Relaxed structures from a DFT study of interstitial Cl in amorphous InGaZnO4 (cooled at 270 K/ps)

They can include metastable forms and reference structures, such as a clean host or a free molecule. Learned potentials proposed many of the starting structures, and made any amorphous part.

A periodic cell (ClGa24In24O96Zn24, charge -1), relaxed in r2SCAN:
169
Lattice="12.9055 0 0 0 12.9055 0 0 0 12.9055" pbc="T T T"
Zn 11.764 2.06 0.101
O 6.112 9.683 0.082
Ga 4.02 2.855 0.335
In 10.222 7.72 0.316
O 0.509 1.038 0.453
O 3.014 9.911 0.624
In 3.745 6.288 0.787
In 0.476 6.987 0.803
Zn 1.429 11.276 0.756
O 5.461 12.48 0.943
O 10.563 5.706 1.002
O 12.604 10.629 0.974
O 8.02 4.029 1.141
O 1.109 4.99 1.137
O 9.269 11.315 1.085
O 8.479 8.598 1.234
In 9.678 0.441 1.645
O 5.467 2.705 1.558
O 10.673 2.49 1.781
O 2.958 2.323 1.945
Zn 9.769 4.171 1.868
O 11.754 7.914 1.87
In 6.53 8.632 1.931
Ga 1.372 1.258 2.053
O 4.636 7.791 2.076
O 1.929 7.666 2.216
Ga 3.196 9.004 2.198
O 1.912 12.435 2.272
Ga 6.81 3.647 2.37
O 3.759 5.212 2.586
Zn 12.256 9.693 2.567
Zn 9.043 10.093 2.6
Zn 6.44 12.014 2.586
In 1.962 4.168 2.885
O 8.059 0.179 2.95
Zn 10.761 6.558 2.989
O 11.236 0.245 3.121
O 0.59 2.552 3.104
In 4.637 1.803 3.243
O 7.09 10.25 3.2
O 6.507 5.127 3.44
O 3.777 10.025 3.563
O 9.519 5.053 3.654
O 10.655 10.244 3.748
In 11.539 2.266 3.763
O 9.214 7.65 3.849
O 4.919 12.734 3.804
O 6.792 2.5 3.913
In 4.702 6.487 3.926
In 2.914 11.873 3.932
O 6.554 7.586 3.96
O 0.703 9.396 3.977
Ga 8.007 6.203 4.06
In 1.264 7.388 4.175
Ga 11.043 11.935 4.44
Ga 8.068 1.185 4.466
O 12.085 6.994 4.489
O 9.554 2.257 4.616
O 1.622 5.367 4.581
O 4.185 3.068 4.796
O 2.349 0.737 4.884
O 3.248 7.758 5.082
In 6.855 9.211 5.211
O 12.757 11.886 5.224
O 11.691 4.093 5.328
In 10.337 8.579 5.275
In 6.05 3.966 5.377
Ga 3.642 9.503 5.505
Ga 0.492 10.203 5.614
In 9.533 4.041 5.69
O 2.313 10.757 5.745
Zn 5.44 12.275 5.65
O 9.958 12.679 5.713
O 12.536 1.765 5.779
O 7.85 5.332 5.773
O 7.197 0.262 5.851
Ga 0.843 0.381 5.867
O 4.8 5.596 5.872
Ga 11.913 5.858 5.889
O 8.667 9.815 5.899
O 5.246 10.361 5.88
Zn 3.277 1.991 6.1
Zn 2.781 5.117 6.114
O 11.922 9.293 6.321
O 10.357 6.569 6.644
Ga 0.176 3.401 6.672
Zn 10.758 1.226 6.787
O 2.111 3.364 6.88
In 8.614 11.641 6.883
O 6.663 2.911 7.009
O 6.597 7.899 6.995
O 4.639 0.58 7.057
O 0.205 5.278 7.165
Zn 8.138 6.464 7.34
O 9.886 2.86 7.363
O 1.624 0.546 7.548
Ga 6.471 1.171 7.622
In 4.85 6.917 7.631
O 3.031 5.975 7.889
O 3.64 8.803 7.864
O 11.821 0.177 8.061
Zn 11.326 9.748 8.104
Cl 0.738 10.348 8.164
O 7.421 12.602 8.314
Ga 3.296 0.251 8.368
Zn 2.169 7.708 8.424
O 9.813 10.872 8.392
O 12.595 2.894 8.454
Zn 10.602 6.836 8.573
O 8.721 7.852 8.61
Ga 0.287 1.183 8.732
Zn 6.735 3.769 8.819
Zn 2.915 3.993 8.754
O 8.142 5.079 8.767
Ga 7.045 8.574 8.847
O 6.153 10.281 8.88
Ga 0.254 5.396 9.052
Ga 4.298 10.051 9.095
O 0.628 7.176 9.195
O 3.276 11.568 9.246
O 3.336 1.828 9.278
In 10.512 3.202 9.302
O 6.394 1.869 9.396
O 11.341 5.239 9.525
O 5.728 7.405 9.55
O 11.174 8.432 9.458
O 4.743 4.165 9.564
In 10.66 12.271 9.631
O 10.004 1.299 9.942
Ga 7.005 11.707 9.864
O 1.537 4.53 10.004
Ga 4.815 2.359 10.182
O 0.906 0.544 10.309
Zn 9.479 8.501 10.417
In 1.165 11.336 10.453
Ga 8.358 5.366 10.575
Zn 12.699 8.256 10.615
O 7.484 8.999 10.802
O 4.286 9.486 10.929
O 11.989 11.345 10.853
O 8.514 11.767 10.943
O 9.491 3.881 11.114
Zn 5.133 5.316 11.139
O 1.227 9.417 11.057
O 6.885 4.497 11.208
O 5.768 12.232 11.153
O 9.373 6.66 11.37
Ga 5.809 8.372 11.389
Zn 9.152 0.728 11.524
In 11.062 5.175 11.836
Ga 1.67 0.922 11.931
Zn 2.713 8.643 11.858
O 5.101 1.984 11.954
O 12.38 3.579 11.967
O 12.115 7.03 12.05
O 2.533 2.466 12.094
In 1.513 4.304 12.058
O 10.132 9.447 12.052
O 2.449 12.123 12.122
Zn 7.83 3.244 12.312
O 5.255 6.899 12.285
O 2.201 6.924 12.435
Ga 6.193 0.601 12.498
O 3.812 4.558 12.539
In 8.216 10.253 12.495
In 4.474 11.115 12.5
O 10.681 0.42 12.718
Zn 11.227 11.197 12.66
O 7.836 1.341 12.755

A periodic cell (ClGa24In24O96Zn24, charge -1), relaxed in HSE06:
169
Lattice="12.9055 0 0 0 12.9055 0 0 0 12.9055" pbc="T T T"
Zn 11.743 2.031 0.106
O 6.116 9.67 0.102
Ga 4.02 2.859 0.344
In 10.213 7.702 0.32
O 0.508 1.039 0.441
O 3.006 9.931 0.616
In 3.756 6.285 0.776
In 0.474 6.978 0.803
Zn 1.424 11.31 0.77
O 5.476 12.467 0.923
O 10.555 5.696 0.982
O 12.62 10.596 0.964
O 8.009 4.002 1.147
O 1.103 4.99 1.117
O 9.165 11.315 1.121
O 8.473 8.564 1.254
O 5.449 2.718 1.584
In 9.669 0.408 1.652
O 10.648 2.469 1.777
Zn 9.758 4.171 1.86
O 11.744 7.891 1.863
In 6.527 8.635 1.945
Ga 1.366 1.296 2.037
O 2.95 2.352 1.965
O 4.631 7.8 2.075
O 1.894 7.687 2.224
Ga 3.182 8.993 2.169
O 1.899 12.477 2.269
Ga 6.802 3.655 2.381
O 3.744 5.238 2.579
Zn 12.251 9.669 2.568
Zn 9.025 10.073 2.613
Zn 6.452 12.019 2.576
O 8.044 0.219 2.948
In 1.947 4.194 2.868
Zn 10.756 6.562 3.01
O 11.211 0.24 3.132
O 0.56 2.585 3.071
O 7.072 10.241 3.216
In 4.629 1.833 3.265
O 6.503 5.135 3.448
O 3.745 10.075 3.493
O 9.511 5.055 3.646
In 11.526 2.256 3.743
O 10.647 10.246 3.75
O 4.909 12.764 3.801
O 6.794 2.528 3.929
In 4.704 6.489 3.919
O 9.213 7.646 3.892
In 2.907 11.922 3.911
O 6.552 7.588 3.965
O 0.684 9.381 3.998
Ga 8.007 6.199 4.07
In 1.26 7.387 4.176
Ga 8.055 1.205 4.469
O 12.096 6.982 4.496
Ga 11.038 11.93 4.451
O 9.562 2.25 4.635
O 1.641 5.376 4.567
O 4.201 3.07 4.827
O 2.33 0.76 4.875
O 3.257 7.783 5.035
In 6.86 9.196 5.229
O 12.758 11.9 5.215
O 11.667 4.106 5.334
In 10.323 8.599 5.294
In 6.048 3.982 5.393
Ga 3.641 9.538 5.369
Ga 0.488 10.218 5.613
Zn 5.455 12.272 5.641
In 9.533 4.03 5.691
O 2.321 10.773 5.695
O 9.972 12.67 5.736
O 12.549 1.791 5.756
O 7.868 5.32 5.776
O 5.238 10.346 5.832
O 7.207 0.27 5.854
Ga 0.836 0.392 5.87
O 4.805 5.62 5.864
Ga 11.893 5.867 5.9
O 8.652 9.83 5.921
Zn 3.262 1.99 6.109
Zn 2.792 5.114 6.111
O 11.902 9.317 6.314
Ga 0.179 3.418 6.654
O 10.362 6.6 6.663
Zn 10.774 1.248 6.762
O 2.111 3.377 6.886
In 8.63 11.651 6.906
O 6.651 2.912 7.01
O 6.593 7.892 7.009
O 4.65 0.569 7.058
O 0.2 5.276 7.15
O 9.894 2.868 7.375
Zn 8.143 6.469 7.351
O 1.668 0.576 7.527
Ga 6.469 1.168 7.618
In 4.835 6.949 7.635
O 3.046 5.968 7.894
O 11.893 0.243 8.027
O 3.625 8.766 7.956
Zn 11.333 9.747 8.112
Cl 0.733 10.401 8.102
O 7.392 12.578 8.306
Ga 3.323 0.238 8.37
O 9.87 10.943 8.397
O 12.617 2.928 8.451
Zn 2.154 7.682 8.488
Zn 10.616 6.842 8.596
O 8.72 7.869 8.62
Ga 0.358 1.236 8.718
Zn 6.728 3.767 8.82
Zn 2.93 4.032 8.77
O 8.125 5.09 8.772
Ga 7.039 8.556 8.874
O 6.144 10.258 8.906
Ga 0.237 5.342 9.041
Ga 4.292 10.027 9.133
O 0.576 7.126 9.159
O 3.272 11.552 9.236
O 3.347 1.797 9.299
In 10.516 3.184 9.309
O 6.395 1.862 9.389
O 11.332 5.215 9.525
O 11.169 8.448 9.474
O 4.748 4.145 9.579
O 5.724 7.392 9.561
In 10.794 12.314 9.588
Ga 6.976 11.698 9.867
O 10.063 1.28 9.976
O 1.534 4.529 10.023
Ga 4.823 2.344 10.187
O 0.911 0.542 10.292
Zn 9.479 8.505 10.435
In 1.216 11.328 10.415
Ga 8.369 5.359 10.573
Zn 12.717 8.221 10.6
O 7.484 8.966 10.83
O 12.048 11.333 10.829
O 1.31 9.372 10.865
O 4.31 9.489 10.965
O 8.45 11.724 10.971
O 9.502 3.878 11.101
O 5.723 12.242 11.134
O 6.903 4.499 11.215
Zn 5.148 5.296 11.157
O 9.389 6.65 11.366
Ga 5.811 8.354 11.406
Zn 9.158 0.626 11.517
In 11.065 5.173 11.832
Ga 1.665 0.907 11.918
Zn 2.701 8.681 11.879
O 5.1 1.991 11.964
O 12.363 3.57 11.978
O 2.527 2.445 12.124
In 1.492 4.257 12.064
O 12.123 7.023 12.055
O 10.127 9.447 12.09
O 2.432 12.11 12.105
Zn 7.844 3.232 12.309
O 5.267 6.883 12.3
Ga 6.189 0.595 12.476
O 3.792 4.553 12.541
O 2.213 6.97 12.478
In 8.204 10.234 12.513
In 4.492 11.105 12.509
Zn 11.265 11.167 12.627
O 10.677 0.356 12.739
O 7.832 1.327 12.699
